Relaxed surfaces of AlSiCN (P3m1)

Miller indices refer to the conventional cell with roughly a = 3.1 Å, c = 5.1 Å. A slab's termination, or an adsorbate's site, needn't be the most stable one. Unless it was free, the lattice is the bulk crystal's, which may come from another functional.

A (10-10) slab (6 Al, 6 C, 6 N and 6 Si atoms), relaxed in r2SCAN with the first 8 atoms held:
24
Lattice="3.0907 0 0 0 5.022 0 0 0 28.1951" pbc="T T F"
Al 0 0.002 12.313
C 0 3.02 12.313
N 1.545 0.651 13.205
Si 1.545 2.46 13.205
Al 1.545 0.002 14.99
C 1.545 3.02 14.99
N 0 0.651 15.882
Si 0 2.46 15.882
C 0 3.083 7.024
Al 0 4.963 7.112
N 1.545 0.694 7.832
Si 1.545 2.514 7.781
C 1.545 3.02 9.649
Al 1.545 5.02 9.64
N 0 0.652 10.534
Si 0 2.464 10.509
Al 0 0.014 17.669
C 0 3.029 17.684
Si 1.545 2.438 18.526
N 1.545 0.653 18.57
Al 1.545 0.014 20.421
C 1.545 3.065 20.372
Si 0 2.33 20.97
N 0 0.682 21.156

A (11-20) slab (7 Al, 7 C, 7 N and 7 Si atoms), relaxed in r2SCAN:
28
Lattice="5.022 0 0 0 5.3532 0 0 0 23.192" pbc="T T F"
C 3.067 0.014 6.94
N 0.717 3.594 7.019
Al 4.94 5.225 7.081
Si 2.367 3.779 7.227
Si 2.469 0.883 8.447
N 0.661 0.883 8.484
Al 0.016 2.652 8.463
C 3.047 2.655 8.501
C 3.015 0.002 10.044
N 0.655 3.548 10.05
Al 0.004 5.339 10.05
Si 2.46 3.569 10.067
N 0.651 0.878 11.596
Si 2.459 0.879 11.596
Al 0.008 2.662 11.596
C 3.028 2.663 11.596
C 3.015 0.002 13.148
N 0.655 3.548 13.142
Si 2.46 3.569 13.125
Al 0.004 5.339 13.142
N 0.661 0.883 14.708
Si 2.469 0.883 14.745
Al 0.016 2.652 14.729
C 3.047 2.655 14.691
Si 2.367 3.779 15.965
Al 4.94 5.225 16.11
N 0.717 3.594 16.173
C 3.067 0.014 16.252

A (01-13) slab (16 Al, 16 C, 16 N and 16 Si atoms), relaxed in r2SCAN with the first 28 atoms held:
64
Lattice="6.1813 0 0 -1.5453 9.4709 0 0 0 24.3257" pbc="T T F"
N 0 3.371 9.912
N 3.091 3.371 9.912
Al 1.545 2.27 9.99
Al 4.636 2.27 9.99
C 1.545 8.41 10.269
C 4.636 8.41 10.269
Si 0 8.869 11.218
Si 3.091 8.869 11.218
N 1.545 5.64 11.332
N 4.636 5.64 11.332
Al 0 4.54 11.409
Al 3.091 4.54 11.409
C 1.545 1.208 11.689
C 4.636 1.208 11.689
Si 0 1.667 12.637
Si 3.091 1.667 12.637
Al 1.545 6.809 12.828
Al 4.636 6.809 12.828
N 0 7.91 12.751
N 3.091 7.91 12.751
C 0 3.477 13.108
C 3.091 3.477 13.108
Si 1.545 3.936 14.056
Si 4.636 3.936 14.056
N 0 0.708 14.17
N 3.091 0.708 14.17
Al 0 9.078 14.248
Al 3.091 9.078 14.248
Si 1.911 2.188 7.144
Si 4.269 2.188 7.145
N 1.543 8.188 7.109
N 4.639 8.196 7.1
Al -0.003 7.323 7.322
Al 3.094 7.335 7.318
C 1.531 3.869 7.487
C 4.649 3.869 7.486
Si 3.091 4.363 8.322
Si 0 4.317 8.354
N 1.548 1.059 8.462
N 4.634 1.058 8.461
Al 1.545 9.381 8.504
Al 4.637 9.427 8.466
C -0.001 6.103 8.874
C 3.091 6.123 8.876
Si 1.541 6.591 9.793
Si 4.64 6.596 9.794
C 1.565 5.749 14.563
C 4.617 5.729 14.582
Si 0.005 6.113 15.523
N 4.63 2.891 15.648
N 1.55 3.011 15.551
Si 3.085 6.228 15.58
Al 0.06 1.887 15.71
Al 3.03 1.88 15.702
C -0.002 7.856 15.926
C 3.09 8.105 16.061
Si 1.436 8.61 16.734
Si 4.743 8.611 16.735
Al 1.559 4.363 16.799
Al 4.621 4.357 16.789
N -0.001 5.147 17.004
N 3.092 5.218 17.027
C 0.819 0.761 17.144
C 2.27 0.762 17.144

A (10-11) slab (7 Al, 7 C, 7 N and 7 Si atoms), relaxed in r2SCAN with the first 14 atoms held:
28
Lattice="3.0907 0 0 1.5453 5.6908 0 0 0 30.0356" pbc="T T F"
Si 3.091 0.492 11.265
Al 1.545 3.175 11.684
N 3.091 3.328 12.777
C 3.091 0.148 13.104
Si 3.091 4.924 13.627
Al 3.091 1.916 14.046
N 1.545 2.069 15.139
C 3.091 4.58 15.466
Si 1.545 3.665 15.989
Al 1.545 0.657 16.408
N 3.091 0.81 17.501
C 1.545 3.321 17.828
Si 3.091 2.406 18.351
Al 1.545 5.089 18.77
Al 3.09 0.991 7.245
N 1.545 0.274 8.009
C 3.09 2.628 8.396
Si 1.545 1.862 9.031
Al 3.091 4.459 9.19
N 1.545 4.599 10.343
C 1.545 1.408 10.795
N 3.091 5.243 19.847
C 3.091 2.068 20.18
Si 1.545 1.162 20.676
Al 3.091 3.785 21.214
N 1.545 4.067 22.188
C 1.545 0.81 22.53
Si 1.545 5.648 22.7
